Relaxed structures from a DFT study of a Si dangling bond (backed by three Si) near the interface of ZrO2/SiO2 on Si(001)

They can include metastable forms and reference structures, such as a clean host or a free molecule. Learned potentials proposed many of the starting structures, and made any amorphous part.

A periodic cell (H7O260Si244Zr66, charge -1), relaxed in HSE06:
577
Lattice="10.8885 10.8885 0 -10.8885 10.8885 0 1.0815 -0.3679 38.1182" pbc="T T T"
O -2.558 8.098 0.226
O -8.032 13.607 0.167
O 2.863 13.595 0.165
O -2.567 18.994 0.231
Si -1.431 9.27 0.3
Si -1.644 14.521 0.313
Si -6.84 14.717 0.313
Si 4.027 14.726 0.305
Si -1.424 20.14 0.295
Si 1.603 1.717 0.434
Si 2.008 7.044 0.4
Si 1.581 12.619 0.447
Si 2.007 17.933 0.396
Si -3.682 6.968 0.521
Si -6.779 9.382 0.454
Si 4.108 9.376 0.464
Si -3.659 17.823 0.535
Si -1.711 3.562 0.647
Si 7.506 12.674 0.603
Si -3.297 12.761 0.577
Si 0.246 8.144 1.57
Si -8.055 10.936 1.648
Si 2.821 10.935 1.644
Si 0.242 19.016 1.574
Si 3.034 5.447 1.733
Si -2.414 10.923 1.721
Si 8.477 10.89 1.741
Si -5.188 13.653 1.668
Si 5.667 13.657 1.683
Si -2.526 16.175 1.743
Si 3.014 16.331 1.737
Si -2.579 5.378 1.827
Si -5.25 8.187 1.774
Si 5.643 8.167 1.768
Si 0.013 13.693 1.778
Si 0.107 2.748 1.874
Si -1.101 6.789 3.018
Si -9.362 9.522 3.016
Si 1.529 9.526 3.026
Si -6.605 12.27 2.99
Si 4.266 12.253 3.001
Si 1.52 15.01 3.045
Si -1.124 17.636 2.984
Si 1.564 4.148 3.086
Si -6.552 6.786 3.139
Si -3.846 9.576 3.058
Si 7.028 9.553 3.07
Si -3.948 15.003 3.147
Si -1.106 1.281 3.211
Si -3.968 4.097 3.179
Si 4.341 6.788 3.15
Si -1.087 12.193 3.172
Si -7.978 8.179 4.402
Si -2.488 8.161 4.388
Si 2.91 8.178 4.404
Si -5.257 10.911 4.398
Si 5.628 10.904 4.404
Si -7.957 13.616 4.396
Si -2.537 13.59 4.421
Si 2.907 13.621 4.377
Si 0.209 16.36 4.438
Si -2.482 19.024 4.373
Si -2.541 2.698 4.456
Si 0.213 5.478 4.457
Si -10.634 10.822 4.514
Si 0.243 10.835 4.501
Si -5.242 16.335 4.545
Si -5.252 5.457 4.555
Si -1.158 4.082 5.791
Si 4.251 4.073 5.82
Si -3.834 6.827 5.818
Si 1.566 6.835 5.8
Si -6.602 9.536 5.773
Si -1.153 9.492 5.809
Si 4.282 9.532 5.78
Si 1.599 12.248 5.797
Si 6.978 12.24 5.798
Si -9.285 12.251 5.803
Si -3.899 12.253 5.783
Si -1.162 14.966 5.774
Si 4.237 14.956 5.81
Si -3.838 17.71 5.815
Si 1.56 17.716 5.786
Si -1.158 20.364 5.804
Si 0.21 2.717 7.15
Si -2.53 10.88 7.125
Si 8.361 10.87 7.127
Si 0.207 13.609 7.141
Si 2.904 16.351 7.148
Si -2.501 5.44 7.181
Si 2.907 5.46 7.154
Si 0.201 8.15 7.181
Si -5.231 8.183 7.153
Si 5.66 8.179 7.153
Si -7.938 10.896 7.176
Si 2.946 10.898 7.174
Si -5.25 13.606 7.152
Si 5.628 13.608 7.152
Si -2.497 16.324 7.173
Si 0.204 19.033 7.177
Si -1.177 1.35 8.49
Si -3.896 4.072 8.512
Si 1.556 4.106 8.509
Si -6.599 6.801 8.504
Si 4.291 6.8 8.507
Si -9.321 9.518 8.512
Si -3.864 9.541 8.517
Si 1.567 9.521 8.515
Si 7.023 9.536 8.519
Si -1.176 12.243 8.488
Si -6.575 12.259 8.539
Si 4.308 12.257 8.541
Si -3.891 14.962 8.512
Si 1.554 14.993 8.504
Si -1.149 6.798 8.555
Si -1.149 17.683 8.55
Si 0.164 10.862 9.845
Si 11.054 10.859 9.845
Si 2.95 2.774 9.856
Si -5.246 5.438 9.878
Si 0.205 5.432 9.906
Si 5.645 5.436 9.878
Si -7.94 8.172 9.876
Si -2.527 8.17 9.896
Si 2.948 8.172 9.877
Si 8.363 8.167 9.896
Si -5.198 10.903 9.889
Si 5.69 10.903 9.889
Si -2.543 13.588 9.872
Si 8.343 13.586 9.871
Si 2.947 13.665 9.855
Si 0.206 16.321 9.903
Si 1.557 1.37 11.092
Si 1.556 12.26 11.093
Si -1.209 4.075 11.217
Si -3.906 6.808 11.238
Si 1.582 6.812 11.238
Si 6.984 6.807 11.239
Si -6.537 9.524 11.219
Si 4.351 9.525 11.22
Si -1.207 14.965 11.217
Si 1.582 17.7 11.237
Si 4.312 4.098 11.29
Si -1.187 9.532 11.283
Si 9.702 9.53 11.283
Si -3.865 12.24 11.307
Si 7.022 12.239 11.308
Si 4.31 14.987 11.29
Si -7.926 10.966 12.423
Si 2.962 10.967 12.422
Si 0.169 2.645 12.456
Si 0.17 13.535 12.457
Si -2.557 5.455 12.595
Si 2.962 5.509 12.629
Si 0.215 8.166 12.598
Si -2.555 16.344 12.597
Si 2.961 16.398 12.63
Si 0.216 19.054 12.598
Si -5.21 8.17 12.657
Si 5.679 8.17 12.657
Si -2.561 10.843 12.719
Si 8.328 10.842 12.718
Si -5.216 13.612 12.68
Si 5.672 13.612 12.679
Si 1.527 4.036 13.732
Si 1.527 14.925 13.733
Si -9.225 9.598 13.766
Si 1.663 9.598 13.766
Si -6.617 12.198 13.95
Si 4.271 12.198 13.95
Si -1.164 6.811 13.951
Si -1.109 12.205 13.953
Si 9.78 12.204 13.953
Si -1.164 17.7 13.953
Si -6.639 6.913 14.078
Si 4.25 6.913 14.078
Si -3.881 15.005 14.051
Si 7.006 15.005 14.05
Si -3.886 9.47 14.174
Si 7.003 9.47 14.174
Si 2.617 2.515 15.096
Si 0.037 5.173 15.087
Si 2.617 13.403 15.097
Si 0.037 16.062 15.088
Si 0.558 0.18 15.185
Si -2.171 2.961 15.217
Si -7.613 8.774 15.241
Si 3.276 8.774 15.24
Si -5.794 10.397 15.248
Si 5.095 10.397 15.248
Si 0.558 11.069 15.184
Si -2.171 13.85 15.218
Si -5.035 5.761 15.349
Si 5.854 5.761 15.349
Si -2.648 7.839 15.496
Si 8.241 7.84 15.497
O 1.558 1.39 15.627
O 1.558 12.279 15.627
O -1.056 4.079 15.691
O -1.056 14.968 15.693
O -3.827 6.759 15.799
O 7.062 6.76 15.799
H 0.816 5.796 16.178
H 0.816 16.685 16.18
O 3.037 3.318 16.445
O 3.037 14.207 16.446
O 0.319 10.252 16.59
H -5.516 10.823 16.65
H 5.373 10.824 16.649
O -2.72 13.092 16.56
O 8.168 13.091 16.559
O 0.32 21.14 16.59
O 2.499 8.665 16.715
O 2.498 19.552 16.715
O 5.136 5.396 16.767
O 5.135 16.283 16.766
O -1.979 8.094 16.987
O -1.979 18.983 16.988
Si 1.294 9.373 17.561
Si 1.294 20.261 17.562
Si 2.581 3.39 17.993
O -0.846 5.937 18.047
Si 2.581 14.279 17.994
O -4.413 14.433 17.969
O 6.475 14.432 17.968
O -0.846 16.826 18.048
O 1.068 4.005 18.126
Si -3.02 13.617 18.059
Si 7.868 13.616 18.058
O 1.068 14.894 18.127
Si 5.316 4.648 18.176
Si -1.096 7.526 18.235
Si 5.316 15.536 18.176
Si -1.096 18.415 18.236
O 0.343 8.262 18.251
O 0.342 19.152 18.252
O -1.662 3.499 18.53
O -1.662 14.388 18.532
O -8.245 12.804 18.623
O 2.642 12.803 18.623
O 3.825 4.209 18.666
Si -0.386 4.516 18.692
O -8.918 10.272 18.725
O 1.969 10.272 18.726
O 3.825 15.097 18.667
Si -0.386 15.405 18.693
O -3.395 12.407 19.037
O 7.494 12.406 19.035
O -4.958 5.571 19.358
O 5.93 5.572 19.359
Si -8.835 11.652 19.57
Si 2.053 11.652 19.57
O -1.856 7.777 19.675
O -1.857 18.665 19.676
O 0.55 1.246 19.962
O 0.549 12.134 19.963
O -4.246 10.118 20.056
O 6.643 10.117 20.055
O -0.179 4.744 20.269
Si -3.359 11.464 20.334
Si 7.531 11.463 20.332
O -0.178 15.633 20.271
O -1.775 11.146 20.553
O 9.114 11.145 20.551
Si -4.518 5.21 20.876
O -7.958 11.486 20.913
O 2.929 11.486 20.914
Si -4.517 16.098 20.877
Si -0.501 1.03 21.145
Si -0.501 11.919 21.146
O -3.071 4.565 21.157
O -3.071 15.453 21.158
Si -1.687 8.011 21.277
Si -1.688 18.9 21.278
Zr -4.914 8.827 21.375
Zr 5.975 8.827 21.374
O -5.607 15.065 21.521
O 5.28 15.065 21.52
O -4.535 6.677 21.579
O 6.354 6.677 21.581
O -0.514 8.962 21.671
O -3.831 12.131 21.719
O 7.058 12.13 21.718
O -0.515 19.85 21.672
O 3.255 5.778 21.769
O 3.254 16.666 21.769
Zr -1.172 4.479 21.89
Zr -1.171 15.367 21.891
O -0.856 2.42 21.963
O -6.754 8.251 21.969
O 4.135 8.251 21.972
O -0.857 13.309 21.964
O -1.569 6.604 22.128
O -3.036 8.589 22.08
O 7.852 8.589 22.081
O -1.569 17.493 22.129
O 2.856 3.17 22.244
O 2.855 14.058 22.244
Si 3.895 4.387 22.288
O 1.547 7.696 22.264
Si 3.894 15.275 22.287
O 1.547 18.584 22.264
O 0.161 0.292 22.429
O 0.161 11.181 22.43
Si 3.017 7.201 22.481
Si 3.017 18.09 22.48
O -5.507 10.296 22.669
O 5.382 10.296 22.668
Zr -7.75 11.936 22.831
Zr 3.138 11.936 22.832
O 0.392 4.811 23.237
Zr 0.69 9.24 23.22
O 0.392 15.7 23.238
Zr 0.69 20.127 23.22
Zr -3.31 6.653 23.407
O -8.303 9.976 23.373
O 2.585 9.976 23.374
Zr -3.31 17.541 23.409
Zr -4.309 11.768 23.619
Zr 6.579 11.768 23.618
O -6.012 12.839 23.679
O 4.876 12.839 23.678
O 1.605 1.831 23.821
O 1.605 12.72 23.822
O 3.857 4.61 23.94
O -4.42 5.041 23.942
O 3.857 15.498 23.94
O -4.42 15.928 23.944
O -2.035 4.895 24.022
O -2.035 15.783 24.024
Zr -0.454 1.558 24.059
O 3.347 7.224 24.146
O -5.005 7.636 24.143
O 5.884 7.635 24.146
Zr -0.455 12.446 24.061
O -2.475 12.904 24.102
O 8.414 12.904 24.1
O 3.348 18.113 24.145
Zr -6.453 9.224 24.241
Zr 4.436 9.224 24.241
Zr 1.852 3.844 24.258
Zr 1.852 14.732 24.259
Zr -0.466 6.043 24.832
O 0.572 7.85 24.785
Zr -0.467 16.93 24.836
O 0.572 18.738 24.785
O -2.167 7.461 24.874
O -0.247 10.637 24.855
O 10.641 10.637 24.854
O -2.167 18.348 24.877
O -4.655 10.179 24.992
O 6.235 10.178 24.99
Zr 5.035 5.95 25.108
Zr -3.378 14.529 25.149
Zr 7.51 14.529 25.145
Zr 5.034 16.839 25.105
O -7.174 11.213 25.199
O 3.716 11.213 25.198
O 0.117 3.084 25.36
O 0.116 13.973 25.362
O 1.377 5.497 25.558
O -4.312 12.593 25.629
O 6.577 12.593 25.627
O 1.378 16.385 25.56
Zr -6.352 13.095 25.831
Zr 4.536 13.095 25.829
O 2.715 3.033 25.996
O 2.715 13.921 25.997
Zr 2.141 7.326 26.143
O -7.178 8.775 26.145
O 3.71 8.775 26.145
O -5.298 14.918 26.058
O 5.591 14.918 26.055
Zr 2.141 18.214 26.144
O -4.186 6.288 26.454
O 6.703 6.286 26.458
O 3.753 6.04 26.639
O -2.283 9.782 26.635
O 8.606 9.779 26.636
O 3.755 16.929 26.638
O -1.104 6.019 26.709
O -1.104 16.906 26.712
Zr -2.583 7.599 26.889
Zr 8.306 7.597 26.892
Zr -0.365 10.436 26.926
Zr 10.525 10.435 26.923
Zr -4.078 10.67 26.875
Zr 6.812 10.668 26.873
O 1.478 0.796 27.005
O -2.895 3.766 27.041
O 1.288 9.141 27.015
Zr -7.856 10.475 27.045
Zr 3.032 10.476 27.045
O 1.478 11.684 27.005
O -2.895 14.653 27.045
O 1.288 20.029 27.015
O -0.949 1.476 27.171
O -0.949 12.365 27.174
Zr 0.945 2.739 27.269
Zr 0.943 13.627 27.271
O -6.169 11.791 27.468
O 4.719 11.792 27.466
O -4.391 8.85 27.701
O 6.495 8.85 27.701
Zr -4.381 4.927 28.023
Zr -4.379 15.814 28.029
O -0.905 7.958 28.137
O -0.906 18.845 28.141
O 1.901 6.883 28.193
O 1.903 17.773 28.194
O -0.492 3.941 28.33
O -3.619 12.044 28.309
O 7.269 12.043 28.307
O -0.492 14.83 28.335
O 2.26 3.771 28.454
Zr 8.896 13.393 28.548
O 2.258 14.66 28.454
Zr 3.366 5.48 28.644
Zr -1.991 13.391 28.555
O -5.964 14.571 28.603
O 4.923 14.572 28.598
Zr 3.367 16.367 28.645
O -2.854 6.2 28.675
O -2.854 17.087 28.68
Zr -0.923 5.89 28.886
Zr -0.923 16.776 28.892
O -5.675 6.406 28.987
O 5.212 6.407 28.987
O -8.087 9.699 29.026
O 2.803 9.698 29.025
O -0.26 10.349 29.021
O 10.629 10.349 29.019
Zr 0.839 8.532 29.135
Zr 0.838 19.419 29.136
Zr -5.274 12.782 29.363
Zr 5.61 12.781 29.357
O 0.893 1.893 29.529
Zr -5.099 8.341 29.55
Zr 5.785 8.343 29.549
O 0.892 12.781 29.529
O -3.577 14.363 29.569
O 7.309 14.363 29.562
O -5.47 10.51 29.813
O 5.416 10.511 29.813
O -7.155 12.412 30.036
O 3.731 12.414 30.033
O 0.165 6.968 30.259
O 0.166 17.856 30.261
Zr 2.347 2.975 30.365
O -1.639 12.749 30.437
O 9.246 12.753 30.434
Zr 2.342 13.864 30.367
O 2.875 5.113 30.521
O 2.875 16.002 30.52
O -3.494 8.236 30.555
O 7.391 8.239 30.551
Zr -7.266 10.376 30.683
Zr 3.619 10.378 30.684
Zr 0 11.383 30.761
Zr 10.891 11.383 30.756
O -1.327 4.644 30.935
O 0.925 9.376 31.047
O -1.324 15.526 30.951
O 0.921 20.265 31.047
O -6.44 8.502 31.07
O 4.444 8.502 31.07
O -5.033 13.395 31.421
O 5.857 13.394 31.418
Zr -2.955 14.149 31.589
Zr 7.928 14.146 31.576
O 1.952 0.88 31.773
O 1.954 11.768 31.771
O 1.073 3.696 31.856
O 1.075 14.585 31.862
Si -3.167 8.428 32.125
Si 7.718 8.429 32.121
O 3.531 3.409 32.225
Si -0.293 4.509 32.158
O 3.534 14.299 32.222
Si -0.295 15.39 32.181
O -3.804 4.945 32.27
Zr 0.284 7.903 32.338
O -3.809 15.835 32.273
Zr 0.282 18.788 32.339
O 2.432 7.228 32.436
O -1.703 7.873 32.376
O 2.433 18.117 32.434
O -1.706 18.767 32.373
O -3.419 9.968 32.512
O 7.468 9.973 32.504
O -1.005 10.983 32.459
O 9.884 10.991 32.456
Zr 2.536 5.199 32.65
Si -6.05 13.499 32.693
Si 4.839 13.498 32.69
Zr 2.532 16.086 32.65
O 0.359 5.84 32.781
O -3.057 12.606 32.801
O 7.833 12.614 32.809
O 0.363 16.73 32.784
O -4.354 7.601 32.947
O 6.528 7.605 32.942
O -7.687 9.858 32.87
O 3.202 9.858 32.87
O -6.635 12.02 33.049
O 4.256 12.019 33.045
Si -2.47 11.148 33.124
Si 8.417 11.15 33.114
O 4.753 5.969 33.158
Zr -6.81 7.979 33.163
Zr 4.078 7.981 33.164
Si -8.145 11.383 33.162
Si 2.744 11.385 33.163
O 4.757 16.855 33.159
O -1.088 3.613 33.285
Si -4.488 5.956 33.294
Si 6.398 5.959 33.297
O -1.08 14.501 33.31
O -5.454 14.195 34.039
O 5.437 14.194 34.036
O 0.295 8.725 34.136
O 0.293 19.619 34.134
O 1.925 0.797 34.484
O 1.928 11.685 34.483
O 2.438 5.234 34.602
O 2.442 16.128 34.6
O -3.68 5.845 34.703
O -2.617 10.972 34.741
O 8.273 10.972 34.734
O -3.688 16.748 34.706
Si -0.883 3.446 34.941
O 3.418 7.634 35.007
Si -0.881 14.338 34.988
O 3.42 18.528 35.006
O 0.637 2.886 35.292
O 0.644 13.769 35.292
O -1.624 7.464 35.444
O -2.111 13.41 35.42
O 8.811 13.398 35.449
O -1.628 18.364 35.444
O 3.495 2.527 35.521
O -1.244 4.912 35.503
O 3.494 13.418 35.517
O -1.247 15.822 35.496
Si 1.968 1.945 35.641
Si 2.446 6.474 35.641
Si -0.137 8.145 35.575
Si -5.766 13.671 35.572
Si 5.115 13.675 35.568
Si 2.447 17.367 35.639
Si -0.14 19.036 35.573
Si -2.394 6.06 35.684
O -4.681 12.449 35.702
O 6.216 12.461 35.701
Si 1.966 12.827 35.65
Si -2.399 16.958 35.69
Si -3.062 12.142 35.772
Si 7.826 12.141 35.758
O 0.941 6.994 35.917
O 0.945 17.893 35.918
O -0.085 9.214 36.818
O -5.448 14.666 36.821
O 5.44 14.67 36.819
O -0.084 20.107 36.818
O 1.886 1.239 37.095
O 2.87 5.905 37.098
O 1.921 12.085 37.084
O 2.881 16.799 37.092
O -3.023 5.999 37.176
O -3.036 16.907 37.176
O -2.726 11.703 37.27
O 8.161 11.686 37.258
H -0.159 3.614 37.43
H -5.053 9.584 37.36
H 5.836 9.583 37.371
O -6.783 7.885 38.098
O 4.104 7.881 38.096
